Relaxed structures: K0.5Ag0.5NbO3/SrSn0.5Ti0.5O3 on KTa0.5Sb0.5O3(001)

Each layer is strained to the substrate's lattice, and an alloy is one ordered cell. In a superlattice, the layers' middles were held while the interfaces relaxed.

Bulk K0.5Ag0.5NbO3, strained in its (001) plane, started from a⁻a⁻c⁻ tilts (K0.5Ag0.5NbO3), relaxed in r2SCAN:
{"group": "P2/c", "cell": {"a": 5.625, "b": 5.625, "c": 7.957, "beta": 90.0}, "sites": [["Ag", "2f", 0.5, 0, 0.25], ["K", "2e", 0, 0.4999, 0.75], ["Nb", "2a", 0, 0, 0], ["Nb", "2b", 0.5, 0.5, 0], ["O", "2e", 0, 0.0006, 0.25], ["O", "2f", 0.5, 0.4991, 0.25], ["O", "4g", 0.2496, 0.2504, 0.9996], ["O", "4g", 0.2504, 0.2496, 0.5004]]}

Bulk SrSn0.5Ti0.5O3, strained in its (001) plane, started from a⁻a⁻c⁺ tilts (SrSn0.5Ti0.5O3), relaxed in r2SCAN:
{"group": "P2_1/c", "cell": {"a": 5.625, "b": 5.625, "c": 9.73, "beta": 125.26}, "sites": [["O", "4e", 0.2003, 0.7377, 0.4739], ["O", "4e", 0.2361, 0.2267, 0.4742], ["O", "4e", 0.294, 0.5045, 0.2443], ["Sn", "2b", 0.5, 0, 0], ["Sr", "4e", 0.2471, 0.5118, 0.7499], ["Ti", "2c", 0, 0, 0.5]]}

Bulk SrSn0.5Ti0.5O3, strained in its (001) plane, started from a⁻a⁻c⁻ tilts (SrSn0.5Ti0.5O3), relaxed in r2SCAN:
{"group": "P-1", "cell": {"a": 5.615, "b": 5.625, "c": 5.625, "alpha": 90.0, "beta": 119.84, "gamma": 119.93}, "sites": [["O", "2i", 0.0024, 0.2278, 0.2859], ["O", "2i", 0.0496, 0.3082, 0.7968], ["O", "2i", 0.4888, 0.7713, 0.7186], ["Sn", "1a", 0, 0, 0], ["Sr", "2i", 0.4968, 0.2468, 0.7464], ["Ti", "1g", 0, 0.5, 0.5]]}

A superlattice of the two layers (6 Ag, 5 K, 11 Nb, 72 O, 6 Sn, 13 Sr and 7 Ti atoms), relaxed in r2SCAN:
120
Lattice="5.625 0 0 0 5.625 0 -0.0287 0 47.7045" pbc="T T T"
Nb 0.007 0.111 0.046
O 4.212 1.372 0.027
Ti 2.84 2.949 0.037
O 4.253 4.157 0.051
Ag 0.095 2.884 1.947
K 2.845 0.035 1.971
O 2.666 2.823 1.979
O 0.079 5.599 1.98
O 4.214 1.422 3.919
Nb 2.943 2.825 3.935
O 4.167 4.256 3.93
Nb 0.126 0.007 4.005
O 1.396 1.389 4.01
O 1.351 4.195 4.028
K 2.845 0.004 5.971
O 5.594 0.006 5.971
Ag 0.067 2.816 5.983
O 2.817 2.812 5.96
Nb 0 0 7.957
O 1.407 1.405 7.957
O 4.22 1.407 7.956
Nb 2.812 2.812 7.957
O 1.405 4.218 7.959
O 4.218 4.22 7.957
O -0.001 0.001 9.947
K 2.813 -0.001 9.947
Ag 0 2.814 9.947
O 2.814 2.811 9.947
Nb 0 0 11.936
O 1.407 1.405 11.936
O 4.22 1.407 11.938
Nb 2.812 2.812 11.936
O 1.405 4.218 11.934
O 4.218 4.22 11.936
K 2.812 0.001 13.926
Ag 0 2.811 13.926
O 2.811 2.814 13.926
O 0.001 5.624 13.926
O 1.365 1.46 15.832
O 4.201 1.423 15.934
Nb 2.806 2.697 15.932
O 1.436 4.283 15.911
Nb 0.016 5.513 15.903
O 4.231 4.234 15.981
O 0.094 0.124 17.911
O 2.652 2.749 17.906
Ag 0.065 2.79 17.894
K 2.829 5.61 17.875
O 4.426 4.013 19.635
Nb 0.006 0.118 19.88
O 4.056 1.189 19.905
Nb 2.888 2.936 19.922
O 1.629 4.366 19.983
O 1.32 1.474 20.119
O 3.07 2.905 21.848
O 5.416 5.406 21.813
Sr 2.795 0.107 21.966
Ag 0.011 2.868 22.004
O 1.314 1.572 23.594
O 1.602 4.353 23.809
Ti 2.808 2.841 23.892
Sn -0.002 5.624 23.85
O 4.038 1.3 23.983
O 4.264 4.101 24.14
O 2.55 2.729 25.803
Sr -0.008 2.752 25.823
O 0.25 0.107 25.892
Sr 2.827 5.58 25.862
O 4.341 4.155 27.601
O 4.16 1.285 27.679
Ti -0.007 0.012 27.832
Sn 2.813 2.811 27.843
O 1.465 4.34 27.993
O 1.286 1.463 28.073
Sr 2.787 0.059 29.824
Sr 0.009 2.881 29.82
O 5.345 5.572 29.779
O 3.083 2.811 29.874
O 1.329 1.537 31.609
O 1.528 4.288 31.607
Sn -0.011 0 31.814
Ti 2.801 2.812 31.814
O 4.075 1.337 32.022
O 4.274 4.088 32.02
O 0.267 0.025 33.846
Sr 5.596 2.746 33.801
O 2.519 2.838 33.755
Sr 2.815 5.559 33.8
O 4.137 1.275 35.582
O 4.336 4.149 35.58
Ti -0.015 0 35.787
Sn 2.797 2.812 35.787
O 1.258 1.476 35.994
O 1.457 4.35 35.992
O 5.327 5.6 37.728
Sr 2.779 0.066 37.774
O 3.075 2.787 37.819
Sr -0.002 2.879 37.773
O 1.312 1.543 39.567
O 1.527 4.294 39.568
Ti 2.797 2.809 39.765
Sn -0.021 5.623 39.763
O 4.056 1.326 39.966
O 4.274 4.077 39.966
O 2.532 2.834 41.715
O 0.231 0.028 41.802
Sr 5.588 2.737 41.765
Sr 2.807 5.547 41.76
O 4.083 1.228 43.591
O 4.364 4.111 43.585
Ti -0.01 5.623 43.747
Sn 2.783 2.809 43.754
O 1.195 1.518 43.93
O 1.489 4.396 43.918
O 5.41 5.58 45.724
Sr 2.797 0.074 45.751
O 2.985 2.783 45.783
Sr -0.024 2.9 45.772
O 1.367 1.402 47.533
O 1.434 4.231 47.527
